Relaxed structures from a DFT study of an adlayer of dmap on Ni(111)

They can include metastable forms and reference structures, such as a clean host or a free molecule. Learned potentials proposed many of the starting structures, and made any amorphous part.

A slab (C5H12NNi64O, net moment 39.9 μB), relaxed in rev-vdW-DF2 with the first 32 atoms held:
83
Lattice="9.8909 0 0 -4.9455 8.5658 0 0 0 27.5" pbc="T T F"
Ni 0 0 6
Ni 2.473 0 6
Ni 4.946 0 6
Ni 7.418 0 6
Ni -1.236 2.141 6
Ni 1.236 2.141 6
Ni 3.709 2.141 6
Ni 6.182 2.141 6
Ni -2.473 4.283 6
Ni 0 4.283 6
Ni 2.473 4.283 6
Ni 4.946 4.283 6
Ni -3.709 6.424 6
Ni -1.236 6.424 6
Ni 1.236 6.424 6
Ni 3.709 6.424 6
Ni 0 1.428 8.019
Ni 2.473 1.428 8.019
Ni 4.946 1.428 8.019
Ni 7.418 1.428 8.019
Ni -1.236 3.569 8.019
Ni 1.236 3.569 8.019
Ni 3.709 3.569 8.019
Ni 6.182 3.569 8.019
Ni -2.473 5.71 8.019
Ni 0 5.71 8.019
Ni 2.473 5.71 8.019
Ni 4.946 5.71 8.019
Ni -3.709 7.852 8.019
Ni -1.236 7.852 8.019
Ni 1.236 7.852 8.019
Ni 3.709 7.852 8.019
Ni 3.713 0.706 10.021
Ni 6.186 0.711 10.023
Ni 8.661 0.706 10.019
Ni 0.01 2.853 10.028
Ni 2.473 2.855 10.031
Ni 4.95 2.854 10.024
Ni 7.423 2.855 10.023
Ni -1.222 4.986 10.041
Ni 3.7 4.984 10.045
Ni 6.186 4.999 10.022
Ni -2.466 7.137 10.019
Ni 4.948 7.137 10.017
Ni 1.242 0.733 10.056
Ni 1.241 5.005 10.059
Ni 0.022 7.121 10.066
Ni 2.459 7.122 10.063
Ni 4.948 0.01 12.007
Ni 7.428 0.009 12.009
Ni 3.752 2.118 12.008
Ni 6.187 2.141 12.028
Ni 8.621 2.117 12.005
Ni -0.065 4.302 12.036
Ni 4.972 4.279 12.022
Ni 7.4 4.282 12.022
Ni -3.704 6.424 12.027
Ni -1.262 6.431 12.01
Ni 3.744 6.433 12.004
Ni -2.463 8.55 12.025
Ni 4.946 8.553 12.022
Ni 1.245 2.08 12.089
Ni 2.543 4.304 12.055
Ni 1.242 6.457 12.269
O 1.23 3.628 13.332
N 1.269 6.386 14.447
H 1.055 8.495 14.535
H -0.48 5.238 14.627
H 3.243 5.593 14.573
H 3.13 7.366 14.623
H -0.48 7.581 14.593
C 1.144 3.84 14.749
C 0.564 7.597 14.937
H -0.741 2.798 14.965
C 0.55 5.217 15.024
C 2.655 6.435 14.964
H 0.703 1.766 15.139
H 2.173 3.769 15.146
C 0.282 2.754 15.374
H 0.588 7.628 16.045
H 0.502 5.348 16.126
H 2.653 6.407 16.073
H 0.237 2.871 16.467

A slab (C5H12NNi64O, net moment 39.9 μB), relaxed in rev-vdW-DF2 with the first 32 atoms held:
83
Lattice="9.8909 0 0 -4.9455 8.5658 0 0 0 27.5" pbc="T T F"
Ni 0 0 6
Ni 2.473 0 6
Ni 4.946 0 6
Ni 7.418 0 6
Ni -1.236 2.141 6
Ni 1.236 2.141 6
Ni 3.709 2.141 6
Ni 6.182 2.141 6
Ni -2.473 4.283 6
Ni 0 4.283 6
Ni 2.473 4.283 6
Ni 4.946 4.283 6
Ni -3.709 6.424 6
Ni -1.236 6.424 6
Ni 1.236 6.424 6
Ni 3.709 6.424 6
Ni 0 1.428 8.019
Ni 2.473 1.428 8.019
Ni 4.946 1.428 8.019
Ni 7.418 1.428 8.019
Ni -1.236 3.569 8.019
Ni 1.236 3.569 8.019
Ni 3.709 3.569 8.019
Ni 6.182 3.569 8.019
Ni -2.473 5.71 8.019
Ni 0 5.71 8.019
Ni 2.473 5.71 8.019
Ni 4.946 5.71 8.019
Ni -3.709 7.852 8.019
Ni -1.236 7.852 8.019
Ni 1.236 7.852 8.019
Ni 3.709 7.852 8.019
Ni 3.71 0.715 10.028
Ni 6.19 0.716 10.02
Ni 0.019 2.846 10.045
Ni 2.477 2.847 10.032
Ni 7.422 2.852 10.017
Ni -1.236 4.992 10.022
Ni 1.239 4.993 10.024
Ni 3.718 4.995 10.02
Ni 6.183 4.996 10.019
Ni -2.466 7.15 10.042
Ni 0.002 7.136 10.023
Ni 2.478 7.136 10.022
Ni 1.231 0.706 10.059
Ni 8.679 0.703 10.065
Ni 4.931 2.842 10.057
Ni 4.954 7.159 10.065
Ni 6.198 2.141 12.023
Ni 8.631 2.162 12.003
Ni -2.473 4.282 12.027
Ni -0.007 4.298 12.022
Ni 2.475 4.322 12.008
Ni 4.957 4.291 12.025
Ni -1.221 6.402 12.023
Ni 1.238 6.42 12.028
Ni 3.705 6.414 12.006
Ni 6.193 6.394 12.012
Ni -2.448 8.492 12.039
Ni 0.044 8.541 12.005
Ni 2.462 8.56 12.01
Ni 1.184 2.18 12.053
Ni 3.764 2.168 12.09
Ni 4.916 8.551 12.27
O 2.428 1.386 13.332
N 0.016 0.042 14.447
H 3.247 7.361 14.536
H 8.124 1.16 14.619
H -0.291 2.148 14.57
H 4.809 6.495 14.599
H -3.058 7.674 14.632
C 2.278 1.216 14.749
C 4.269 7.391 14.94
C 1.387 0.011 15.026
H 4.126 0.112 14.984
C 9.167 1.217 14.962
H 4.291 1.881 15.144
H 1.82 2.144 15.135
C 3.648 1.021 15.383
H 4.228 7.399 16.048
H -0.7 1.23 16.07
H -3.65 8.471 16.128
H 3.563 0.933 16.477

A slab (C5H12NNi64O, net moment 39.8 μB), relaxed in rev-vdW-DF2 with the first 32 atoms held:
83
Lattice="9.8909 0 0 -4.9455 8.5658 0 0 0 27.5" pbc="T T F"
Ni 0 0 6
Ni 2.473 0 6
Ni 4.946 0 6
Ni 7.418 0 6
Ni -1.236 2.141 6
Ni 1.236 2.141 6
Ni 3.709 2.141 6
Ni 6.182 2.141 6
Ni -2.473 4.283 6
Ni 0 4.283 6
Ni 2.473 4.283 6
Ni 4.946 4.283 6
Ni -3.709 6.424 6
Ni -1.236 6.424 6
Ni 1.236 6.424 6
Ni 3.709 6.424 6
Ni 0 1.428 8.019
Ni 2.473 1.428 8.019
Ni 4.946 1.428 8.019
Ni 7.418 1.428 8.019
Ni -1.236 3.569 8.019
Ni 1.236 3.569 8.019
Ni 3.709 3.569 8.019
Ni 6.182 3.569 8.019
Ni -2.473 5.71 8.019
Ni 0 5.71 8.019
Ni 2.473 5.71 8.019
Ni 4.946 5.71 8.019
Ni -3.709 7.852 8.019
Ni -1.236 7.852 8.019
Ni 1.236 7.852 8.019
Ni 3.709 7.852 8.019
Ni 1.244 0.715 10.029
Ni 8.654 0.716 10.02
Ni 2.477 2.846 10.03
Ni 4.935 2.845 10.045
Ni 7.423 2.851 10.018
Ni -1.231 4.995 10.019
Ni 1.235 4.995 10.019
Ni 3.714 4.993 10.023
Ni 6.189 4.992 10.022
Ni -2.47 7.15 10.042
Ni 2.477 7.136 10.023
Ni 4.952 7.136 10.024
Ni 3.723 0.705 10.061
Ni 6.165 0.701 10.066
Ni 0.022 2.842 10.056
Ni 0.001 7.158 10.064
Ni 8.645 2.142 12.023
Ni 6.21 2.158 12.005
Ni -2.468 4.281 12.029
Ni -0.007 4.29 12.023
Ni 2.475 4.322 12.002
Ni 4.959 4.298 12.021
Ni -1.239 6.392 12.008
Ni 1.252 6.413 12.005
Ni 3.717 6.42 12.03
Ni 6.175 6.403 12.024
Ni -2.484 8.492 12.041
Ni 4.91 8.544 12.006
Ni 2.49 8.559 12.011
Ni 1.187 2.171 12.087
Ni 3.771 2.181 12.055
Ni 0.035 8.542 12.278
O 2.517 1.391 13.326
H 1.588 7.161 14.509
N -0.007 8.559 14.455
H 5.503 2.046 14.556
H -0.044 6.435 14.579
H 6.839 0.884 14.672
C 2.648 1.239 14.744
H -1.893 7.714 14.697
H 3.811 3.084 14.911
C 0.576 7.275 14.925
C 5.802 1.079 14.978
C 3.573 0.054 15.05
H 1.66 0.904 15.117
H 2.079 3.25 15.241
C 2.949 2.59 15.381
H 0.63 7.264 16.032
H 5.745 1.117 16.084
H -1.276 8.549 16.154
H 3.137 2.48 16.459

A slab (C5H12NNi64O, net moment 39.8 μB), relaxed in rev-vdW-DF2 with the first 32 atoms held:
83
Lattice="9.8909 0 0 -4.9455 8.5658 0 0 0 27.5" pbc="T T F"
Ni 0 0 6
Ni 2.473 0 6
Ni 4.946 0 6
Ni 7.418 0 6
Ni -1.236 2.141 6
Ni 1.236 2.141 6
Ni 3.709 2.141 6
Ni 6.182 2.141 6
Ni -2.473 4.283 6
Ni 0 4.283 6
Ni 2.473 4.283 6
Ni 4.946 4.283 6
Ni -3.709 6.424 6
Ni -1.236 6.424 6
Ni 1.236 6.424 6
Ni 3.709 6.424 6
Ni 0 1.428 8.019
Ni 2.473 1.428 8.019
Ni 4.946 1.428 8.019
Ni 7.418 1.428 8.019
Ni -1.236 3.569 8.019
Ni 1.236 3.569 8.019
Ni 3.709 3.569 8.019
Ni 6.182 3.569 8.019
Ni -2.473 5.71 8.019
Ni 0 5.71 8.019
Ni 2.473 5.71 8.019
Ni 4.946 5.71 8.019
Ni -3.709 7.852 8.019
Ni -1.236 7.852 8.019
Ni 1.236 7.852 8.019
Ni 3.709 7.852 8.019
Ni 1.246 0.716 10.016
Ni 3.71 0.721 10.022
Ni 6.18 0.715 10.016
Ni 8.658 0.713 10.011
Ni 7.422 2.844 10.049
Ni 2.484 2.862 10.024
Ni -1.232 4.991 10.028
Ni 1.24 4.987 10.018
Ni 6.183 4.992 10.024
Ni -2.471 7.138 10.028
Ni 0.003 7.136 10.017
Ni -0.011 2.84 10.059
Ni 4.969 2.848 10.069
Ni 3.714 5.022 10.076
Ni 2.484 7.133 10.055
Ni 4.933 7.127 10.052
Ni 0.064 0.002 11.974
Ni 2.482 0.001 12.029
Ni 3.703 2.148 12.036
Ni 1.271 2.151 12.029
Ni -2.47 4.31 12.015
Ni 0.004 4.283 12.028
Ni 2.473 4.286 12.025
Ni 4.948 4.292 12.031
Ni -3.693 6.422 12.012
Ni -1.238 6.42 12.032
Ni 1.207 6.402 11.993
Ni -0.044 8.547 11.998
Ni 2.446 8.518 11.971
Ni -1.173 2.149 12.093
Ni 6.146 2.152 12.12
Ni 3.701 6.472 12.268
O 7.515 1.241 13.37
H 9.703 0.119 14.37
N 3.605 6.91 14.418
H 1.479 6.898 14.523
H 5.679 6.486 14.605
C 7.692 0.816 14.732
H 4.607 5.057 14.657
H 2.262 5.32 14.754
C 3.843 8.319 14.879
C 4.718 6.102 14.978
C 2.34 6.391 14.982
H 6.717 0.417 15.065
H -0.857 2.435 15.248
H 7.303 2.828 15.389
C 8.053 2.043 15.561
H 4.069 8.262 15.964
H 4.707 6.153 16.086
H 2.317 6.538 16.081
H 8.082 1.806 16.635

A slab (C5H12NNi64O, net moment 40.1 μB), relaxed in rev-vdW-DF2 with the first 32 atoms held:
83
Lattice="9.8909 0 0 -4.9455 8.5658 0 0 0 27.5" pbc="T T F"
Ni 0 0 6
Ni 2.473 0 6
Ni 4.946 0 6
Ni 7.418 0 6
Ni -1.236 2.141 6
Ni 1.236 2.141 6
Ni 3.709 2.141 6
Ni 6.182 2.141 6
Ni -2.473 4.283 6
Ni 0 4.283 6
Ni 2.473 4.283 6
Ni 4.946 4.283 6
Ni -3.709 6.424 6
Ni -1.236 6.424 6
Ni 1.236 6.424 6
Ni 3.709 6.424 6
Ni 0 1.428 8.019
Ni 2.473 1.428 8.019
Ni 4.946 1.428 8.019
Ni 7.418 1.428 8.019
Ni -1.236 3.569 8.019
Ni 1.236 3.569 8.019
Ni 3.709 3.569 8.019
Ni 6.182 3.569 8.019
Ni -2.473 5.71 8.019
Ni 0 5.71 8.019
Ni 2.473 5.71 8.019
Ni 4.946 5.71 8.019
Ni -3.709 7.852 8.019
Ni -1.236 7.852 8.019
Ni 1.236 7.852 8.019
Ni 3.709 7.852 8.019
Ni 1.241 0.713 10.017
Ni 6.187 0.711 10.02
Ni 8.668 0.706 10.045
Ni 0.018 2.853 10.037
Ni 7.42 2.853 10.013
Ni -1.233 4.993 10.023
Ni 1.241 4.993 10.023
Ni 3.714 4.996 10.018
Ni 6.184 4.993 10.013
Ni -2.462 7.145 10.035
Ni 0.003 7.136 10.024
Ni 2.476 7.135 10.027
Ni 4.951 7.148 10.045
Ni 3.71 0.725 10.073
Ni 2.486 2.841 10.075
Ni 4.925 2.84 10.06
Ni 6.199 2.138 12.001
Ni 8.622 2.164 12.004
Ni -2.47 4.281 12.021
Ni -0.003 4.298 12.021
Ni 2.474 4.311 12.005
Ni 4.951 4.295 12.003
Ni -1.22 6.408 12.024
Ni 1.241 6.423 12.034
Ni 3.707 6.421 12.024
Ni 6.189 6.378 12.01
Ni -2.438 8.52 12.047
Ni 0.029 8.544 12.01
Ni 2.469 8.557 12.024
Ni 1.219 2.184 12.058
Ni 4.914 8.548 12.097
Ni 3.749 2.155 12.283
O 1.308 0.737 13.371
N 3.731 2.155 14.458
H 5.733 2.861 14.494
H 2.224 3.659 14.545
H 5.565 1.083 14.581
H 3.537 0.1 14.719
H 3.893 4.25 14.653
C 1.521 0.784 14.784
C 5.14 2.038 14.92
H 0.493 2.707 14.946
C 3.213 3.446 14.968
C 3.011 1.003 15.072
H -3.618 8.327 15.167
H -0.503 1.287 15.3
C 0.502 1.718 15.425
H 5.181 2.09 16.026
H 3.153 3.427 16.074
H 3.134 1.062 16.174
H 0.702 1.837 16.5

A slab (C10H24N2Ni64O2, net moment 40.1 μB), relaxed in rev-vdW-DF2 with the first 32 atoms held:
102
Lattice="9.8909 0 0 -4.9455 8.5658 0 0 0 27.5" pbc="T T F"
Ni 0 0 6
Ni 2.473 0 6
Ni 4.946 0 6
Ni 7.418 0 6
Ni -1.236 2.141 6
Ni 1.236 2.141 6
Ni 3.709 2.141 6
Ni 6.182 2.141 6
Ni -2.473 4.283 6
Ni 0 4.283 6
Ni 2.473 4.283 6
Ni 4.946 4.283 6
Ni -3.709 6.424 6
Ni -1.236 6.424 6
Ni 1.236 6.424 6
Ni 3.709 6.424 6
Ni 0 1.428 8.019
Ni 2.473 1.428 8.019
Ni 4.946 1.428 8.019
Ni 7.418 1.428 8.019
Ni -1.236 3.569 8.019
Ni 1.236 3.569 8.019
Ni 3.709 3.569 8.019
Ni 6.182 3.569 8.019
Ni -2.473 5.71 8.019
Ni 0 5.71 8.019
Ni 2.473 5.71 8.019
Ni 4.946 5.71 8.019
Ni -3.709 7.852 8.019
Ni -1.236 7.852 8.019
Ni 1.236 7.852 8.019
Ni 3.709 7.852 8.019
Ni 1.23 0.702 10.048
Ni 3.708 0.713 10.027
Ni 6.191 0.712 10.009
Ni 0.014 2.848 10.031
Ni 2.479 2.849 10.024
Ni 4.931 2.84 10.048
Ni 7.42 2.871 10.035
Ni -1.237 4.998 10.022
Ni 1.24 4.997 10.015
Ni 3.719 5 10.012
Ni 6.187 5.001 10.025
Ni -0.016 7.124 10.05
Ni 2.48 7.136 10.015
Ni 8.68 0.697 10.051
Ni -2.467 7.149 10.065
Ni 4.978 7.145 10.106
Ni 6.192 2.125 12.01
Ni 8.641 2.137 11.985
Ni 1.187 2.172 12.015
Ni 0.034 4.28 12.002
Ni 2.479 4.322 12.004
Ni 4.924 4.276 11.997
Ni 1.26 6.427 12.025
Ni 3.695 6.412 12.01
Ni -2.461 8.54 12.045
Ni 0.045 8.561 11.995
Ni 2.462 8.56 12.001
Ni 3.761 2.174 12.096
Ni 7.427 4.231 12.055
Ni -1.182 6.426 12.083
Ni 6.163 6.399 12.101
Ni 4.907 8.547 12.264
O 2.396 1.458 13.35
O -2.364 5.598 13.471
H -0.282 4.498 14.181
H 0.973 6.762 14.326
N 9.853 0.034 14.479
H -0.704 2.045 14.512
H 3.408 7.109 14.536
H 7.904 0.825 14.601
H 5.078 6.497 14.623
C 2.029 1.519 14.736
H 6.855 3.257 14.722
H -3.012 7.957 14.774
C 8.918 1.073 14.948
H 1.363 2.392 14.858
C -2.2 5.251 14.865
H -0.602 7.385 14.864
H 5.642 4.52 14.987
C 4.405 7.295 14.961
C 1.3 0.233 15.097
H 3.789 2.641 15.247
C -0.768 4.763 15.17
C 0.326 6.925 15.23
C 6.659 4.2 15.258
H 3.97 0.885 15.472
H 1.932 4.77 15.494
H -2.373 6.17 15.457
C 3.274 1.729 15.583
H -0.82 3.83 15.752
N 0.05 5.689 15.934
H 0.84 7.636 15.897
H 8.928 1.136 16.057
H 4.344 7.291 16.07
H 1.184 0.184 16.201
H 6.7 4.019 16.344
C 1.291 5.058 16.36
H 3.011 1.838 16.647
H 1.071 4.153 16.948
H 1.862 5.755 16.991

A slab (C10H24N2Ni64O2, net moment 40.2 μB), relaxed in rev-vdW-DF2 with the first 32 atoms held:
102
Lattice="9.8909 0 0 -4.9455 8.5658 0 0 0 27.5" pbc="T T F"
Ni 0 0 6
Ni 2.473 0 6
Ni 4.946 0 6
Ni 7.418 0 6
Ni -1.236 2.141 6
Ni 1.236 2.141 6
Ni 3.709 2.141 6
Ni 6.182 2.141 6
Ni -2.473 4.283 6
Ni 0 4.283 6
Ni 2.473 4.283 6
Ni 4.946 4.283 6
Ni -3.709 6.424 6
Ni -1.236 6.424 6
Ni 1.236 6.424 6
Ni 3.709 6.424 6
Ni 0 1.428 8.019
Ni 2.473 1.428 8.019
Ni 4.946 1.428 8.019
Ni 7.418 1.428 8.019
Ni -1.236 3.569 8.019
Ni 1.236 3.569 8.019
Ni 3.709 3.569 8.019
Ni 6.182 3.569 8.019
Ni -2.473 5.71 8.019
Ni 0 5.71 8.019
Ni 2.473 5.71 8.019
Ni 4.946 5.71 8.019
Ni -3.709 7.852 8.019
Ni -1.236 7.852 8.019
Ni 1.236 7.852 8.019
Ni 3.709 7.852 8.019
Ni 1.243 0.716 10.021
Ni 3.715 0.715 10.01
Ni 6.179 0.716 10.01
Ni 8.663 0.713 10.026
Ni 0.006 2.847 10.039
Ni -1.241 4.995 10.015
Ni 1.244 4.996 10.028
Ni 3.72 4.985 10.049
Ni -2.469 7.132 10.01
Ni 2.479 7.13 10.018
Ni 7.443 2.841 10.057
Ni 2.457 2.861 10.076
Ni 4.947 2.874 10.054
Ni 6.163 4.977 10.06
Ni 0.02 7.125 10.054
Ni 4.941 7.144 10.053
Ni 4.939 0.01 12.021
Ni 7.383 0.022 11.976
Ni 3.724 2.111 12.003
Ni 6.18 2.132 12.006
Ni -2.467 4.283 12.018
Ni -0.037 4.302 11.989
Ni -3.674 6.418 11.998
Ni -1.245 6.421 12.024
Ni 3.77 6.451 12.023
Ni -4.919 8.524 12.04
Ni -2.426 8.537 11.997
Ni 1.289 2.145 12.102
Ni 8.614 2.156 12.114
Ni 2.468 4.234 12.059
Ni 1.185 6.465 12.084
Ni 4.966 4.254 12.268
O 2.537 5.743 13.33
O 0.02 1.36 13.395
H 6.275 2.675 14.521
N 4.839 4.229 14.497
H 4.582 2.126 14.594
H 5.533 6.232 14.649
H 2.85 3.609 14.745
H 6.799 4.991 14.672
C 2.795 5.741 14.739
H -3.198 8.345 14.689
C -0.011 1.039 14.801
H 9.173 0.192 14.897
C 5.285 2.893 14.948
C 5.787 5.232 15.027
H 3.453 6.604 14.954
H 8.364 2.543 15.062
C 3.492 4.437 15.093
H 2.073 1.463 15.17
H 0.787 5.105 15.228
H 1.018 6.866 15.201
C 1.366 0.625 15.283
H 0.139 3.091 15.371
C -0.561 2.256 15.541
C 1.485 5.913 15.492
H 5.345 2.861 16.056
H 5.771 5.233 16.137
H 3.585 4.368 16.198
H 1.325 0.346 16.347
H 1.652 5.912 16.581
H 8.5 0.057 16.918
H 7.192 1.279 16.905
N -0.696 2.053 16.98
C 8.201 1.04 17.311
H -1.97 3.748 17.327
H -0.208 4.044 17.436
C -0.997 3.309 17.65
H 8.12 0.953 18.404
H -1.039 3.15 18.737

A slab (C10H24N2Ni64O2, net moment 40.1 μB), relaxed in rev-vdW-DF2 with the first 32 atoms held:
102
Lattice="9.8909 0 0 -4.9455 8.5658 0 0 0 27.5" pbc="T T F"
Ni 0 0 6
Ni 2.473 0 6
Ni 4.946 0 6
Ni 7.418 0 6
Ni -1.236 2.141 6
Ni 1.236 2.141 6
Ni 3.709 2.141 6
Ni 6.182 2.141 6
Ni -2.473 4.283 6
Ni 0 4.283 6
Ni 2.473 4.283 6
Ni 4.946 4.283 6
Ni -3.709 6.424 6
Ni -1.236 6.424 6
Ni 1.236 6.424 6
Ni 3.709 6.424 6
Ni 0 1.428 8.019
Ni 2.473 1.428 8.019
Ni 4.946 1.428 8.019
Ni 7.418 1.428 8.019
Ni -1.236 3.569 8.019
Ni 1.236 3.569 8.019
Ni 3.709 3.569 8.019
Ni 6.182 3.569 8.019
Ni -2.473 5.71 8.019
Ni 0 5.71 8.019
Ni 2.473 5.71 8.019
Ni 4.946 5.71 8.019
Ni -3.709 7.852 8.019
Ni -1.236 7.852 8.019
Ni 1.236 7.852 8.019
Ni 3.709 7.852 8.019
Ni 1.258 0.702 10.033
Ni 3.71 0.726 10.045
Ni 8.653 0.715 10.021
Ni -0.016 2.845 10.033
Ni 2.491 2.846 10.043
Ni 7.414 2.85 10.026
Ni -1.233 5.018 10.049
Ni 1.239 4.992 10.007
Ni 3.715 4.994 10.021
Ni 6.182 4.984 10.013
Ni -2.461 7.137 10.033
Ni 0.003 7.138 10.02
Ni 4.948 7.132 10.012
Ni 6.183 0.708 10.058
Ni 4.946 2.824 10.113
Ni 2.479 7.159 10.054
Ni 4.973 0.012 12.002
Ni 1.22 2.15 11.982
Ni -2.479 4.311 12.001
Ni 0.017 4.278 12.005
Ni 2.472 4.302 11.996
Ni 4.943 4.3 12.023
Ni 1.268 6.388 12
Ni 3.721 6.41 12.038
Ni 6.159 6.399 11.996
Ni -4.92 8.54 11.978
Ni 2.42 0.021 12.059
Ni -1.192 2.159 12.057
Ni 6.174 2.175 12.099
Ni -1.217 6.366 12.101
Ni 2.503 8.506 12.096
Ni 3.663 2.183 12.255
O 7.526 1.398 13.445
O -1.193 7.924 13.359
H -0.07 0.753 14.549
N 3.368 2.156 14.508
H 1.319 2.687 14.464
H 2.449 4.061 14.457
H 4.765 3.716 14.649
H -4.132 7.175 14.57
C -0.955 8.261 14.733
H 5.043 0.024 14.806
H 2.047 0.56 14.82
H 5.455 2.095 14.762
H -0.834 3.203 14.805
C 7.819 1.423 14.851
C 2.264 3.061 14.882
H 7.328 3.533 14.976
N 3.76 7.626 15.006
C 3.068 0.838 15.125
C 4.608 2.711 15.067
H 4.781 5.797 15.106
C 8.967 0.481 15.198
H -0.501 6.218 15.226
C 8.132 2.849 15.289
C 4.969 6.866 15.274
H 6.913 1.077 15.382
H 1.706 7.585 15.473
H 2.553 6.041 15.628
H -2.19 6.673 15.552
C -1.15 7.025 15.599
C 2.648 7.123 15.792
H 2.182 3.134 15.989
H 3.081 0.957 16.23
H 4.555 2.767 16.176
H 9.262 0.685 16.259
H 5.332 7.008 16.32
H -1.644 2.906 16.383
H -0.891 7.236 16.649
H 2.783 7.304 16.886

A slab (C10H24N2Ni64O2, net moment 40.2 μB), relaxed in rev-vdW-DF2 with the first 32 atoms held:
102
Lattice="9.8909 0 0 -4.9455 8.5658 0 0 0 27.5" pbc="T T F"
Ni 0 0 6
Ni 2.473 0 6
Ni 4.946 0 6
Ni 7.418 0 6
Ni -1.236 2.141 6
Ni 1.236 2.141 6
Ni 3.709 2.141 6
Ni 6.182 2.141 6
Ni -2.473 4.283 6
Ni 0 4.283 6
Ni 2.473 4.283 6
Ni 4.946 4.283 6
Ni -3.709 6.424 6
Ni -1.236 6.424 6
Ni 1.236 6.424 6
Ni 3.709 6.424 6
Ni 0 1.428 8.019
Ni 2.473 1.428 8.019
Ni 4.946 1.428 8.019
Ni 7.418 1.428 8.019
Ni -1.236 3.569 8.019
Ni 1.236 3.569 8.019
Ni 3.709 3.569 8.019
Ni 6.182 3.569 8.019
Ni -2.473 5.71 8.019
Ni 0 5.71 8.019
Ni 2.473 5.71 8.019
Ni 4.946 5.71 8.019
Ni -3.709 7.852 8.019
Ni -1.236 7.852 8.019
Ni 1.236 7.852 8.019
Ni 3.709 7.852 8.019
Ni 1.229 0.704 10.05
Ni 3.712 0.712 10.024
Ni 6.19 0.711 10.012
Ni 0.016 2.845 10.032
Ni 2.478 2.848 10.027
Ni 4.933 2.841 10.046
Ni 7.421 2.87 10.034
Ni -1.239 4.998 10.02
Ni 1.242 4.997 10.013
Ni 3.718 5 10.012
Ni 6.186 5.002 10.024
Ni 2.48 7.138 10.015
Ni 8.677 0.697 10.054
Ni -2.469 7.146 10.061
Ni -0.016 7.124 10.053
Ni 4.975 7.148 10.106
Ni 6.194 2.124 12.009
Ni 8.641 2.14 11.989
Ni 1.183 2.179 12.037
Ni 0.034 4.28 11.985
Ni 2.477 4.322 12.005
Ni 4.921 4.275 11.997
Ni 1.257 6.425 12.022
Ni 3.69 6.415 12.011
Ni -2.456 8.54 12.024
Ni 0.049 8.552 12.008
Ni 2.462 8.559 12.01
Ni 3.767 2.17 12.087
Ni 7.427 4.232 12.051
Ni -1.182 6.427 12.089
Ni 6.151 6.406 12.097
Ni 4.905 8.559 12.269
O 2.42 1.436 13.335
O -2.419 5.619 13.448
H -0.289 4.526 14.443
N -0.002 0.074 14.471
H -0.412 2.156 14.577
H 7.245 3.235 14.625
H 4.876 6.521 14.602
H 3.285 7.324 14.57
H -3.037 7.813 14.611
H 8.057 1.091 14.658
C 2.216 1.338 14.747
H -0.296 6.274 14.763
C -2.232 5.34 14.854
C 1.371 0.108 15.036
C 9.099 1.21 14.987
C 4.31 7.393 14.963
H 4.103 0.337 15.108
H 1.699 2.259 15.07
H 5.834 4.205 15.101
C -0.724 5.299 15.109
H 4.179 2.114 15.187
C 6.918 4.078 15.254
C 3.565 1.238 15.446
H -2.663 6.191 15.409
H 1.503 4.204 15.82
H 9.137 1.244 16.096
H 4.284 7.389 16.073
H -3.645 8.548 16.138
H 7.116 3.837 16.31
H 1.609 5.903 16.351
H 3.442 1.198 16.54
N -0.33 4.998 16.481
C 1.123 4.921 16.561
H -0.492 7.015 17.19
C -0.831 5.98 17.433
H -1.93 5.976 17.459
H 1.427 4.592 17.566
H -0.468 5.73 18.44
